Relaxed surfaces of NiGe2 (Cmce)

Miller indices refer to the conventional cell with roughly a = 10.8 Å, b = 5.7 Å, c = 5.7 Å. A slab's termination, or an adsorbate's site, needn't be the most stable one. Unless it was free, the lattice is the bulk crystal's, which may come from another functional.

A (110) slab with H added as an adsorbate (16 Ge, 1 H and 8 Ni atoms), relaxed in RPBE with the first 14 atoms held:
25
Lattice="5.8491 0 0 0 6.2487 0 0 0 23.3345" pbc="T T F"
Ge 4.191 3.578 5.669
Ni 5.839 1.945 6.365
Ge 1.528 0.061 6.524
Ge 4.279 0.057 6.513
Ge 2.063 2.963 7.095
Ni 0.052 4.42 7.243
Ge 4.759 2.495 8.375
Ni 2.87 0.932 8.595
Ge 1.437 5.209 9.109
Ge 4.366 5.21 9.12
Ge 0.865 1.702 9.846
Ni 2.845 3.247 9.759
Ge 3.789 1.205 10.988
Ni 5.77 5.908 11.076
Ge 1.408 3.912 11.707
Ge 4.32 3.936 11.742
Ni 5.765 1.942 12.284
Ge 1.852 0.427 12.384
Ni 2.886 4.706 13.596
Ge 4.876 6.181 13.752
Ge 1.244 2.744 14.342
Ge 4.312 2.779 14.311
Ni 2.773 0.87 14.509
Ge 1.113 5.428 15.081
H 0.811 5.147 16.598

A (110) slab with H added as an adsorbate (16 Ge, 1 H and 8 Ni atoms), relaxed in RPBE with the first 14 atoms held:
25
Lattice="5.8491 0 0 0 6.2487 0 0 0 23.3345" pbc="T T F"
Ge 4.191 3.578 5.669
Ni 5.839 1.945 6.365
Ge 1.528 0.061 6.524
Ge 4.279 0.057 6.513
Ge 2.063 2.963 7.095
Ni 0.052 4.42 7.243
Ge 4.759 2.495 8.375
Ni 2.87 0.932 8.595
Ge 1.437 5.209 9.109
Ge 4.366 5.21 9.12
Ge 0.865 1.702 9.846
Ni 2.845 3.247 9.759
Ge 3.789 1.205 10.988
Ni 5.77 5.908 11.076
Ge 4.36 3.937 11.72
Ge 1.442 3.957 11.685
Ni 5.806 1.979 12.205
Ge 1.832 0.401 12.502
Ni 2.971 4.717 13.589
Ge 4.971 6.232 13.728
Ge 1.381 2.816 14.249
Ge 4.447 2.815 14.307
Ni 2.895 0.926 14.579
Ge 1.216 5.476 15.207
H 2.107 0.704 15.928

A (110) slab with CO added as an adsorbate (1 C, 16 Ge, 8 Ni and 1 O atoms), relaxed in RPBE with the first 14 atoms held:
26
Lattice="5.8491 0 0 0 6.2487 0 0 0 23.3345" pbc="T T F"
Ge 4.191 3.578 5.669
Ni 5.839 1.945 6.365
Ge 1.528 0.061 6.524
Ge 4.279 0.057 6.513
Ge 2.063 2.963 7.095
Ni 0.052 4.42 7.243
Ge 4.759 2.495 8.375
Ni 2.87 0.932 8.595
Ge 1.437 5.209 9.109
Ge 4.366 5.21 9.12
Ge 0.865 1.702 9.846
Ni 2.845 3.247 9.759
Ge 3.789 1.205 10.988
Ni 5.77 5.908 11.076
Ge 1.407 3.931 11.699
Ge 4.343 3.928 11.705
Ni 5.783 1.946 12.235
Ge 1.876 0.442 12.548
Ni 2.901 4.69 13.561
Ge 4.927 6.121 13.698
Ge 4.4 2.786 14.23
Ge 1.348 2.731 14.272
Ni 2.87 0.803 14.782
Ge 1.095 5.294 15.184
C 3.243 0.807 16.533
O 3.477 0.839 17.666

A (110) slab (16 Ge and 8 Ni atoms), relaxed in RPBE with the first 14 atoms held:
24
Lattice="5.8491 0 0 0 6.2487 0 0 0 23.3345" pbc="T T F"
Ge 4.191 3.578 5.669
Ni 5.839 1.945 6.365
Ge 1.528 0.061 6.524
Ge 4.279 0.057 6.513
Ge 2.063 2.963 7.095
Ni 0.052 4.42 7.243
Ge 4.759 2.495 8.375
Ni 2.87 0.932 8.595
Ge 1.437 5.209 9.109
Ge 4.366 5.21 9.12
Ge 0.865 1.702 9.846
Ni 2.845 3.247 9.759
Ge 3.789 1.205 10.988
Ni 5.77 5.908 11.076
Ge 1.442 3.947 11.715
Ge 4.359 3.949 11.729
Ni 5.794 1.979 12.238
Ge 1.834 0.422 12.46
Ni 2.975 4.744 13.595
Ge 4.988 6.2 13.755
Ge 1.353 2.854 14.326
Ge 4.454 2.851 14.315
Ni 2.912 0.968 14.474
Ge 1.271 5.581 15.174
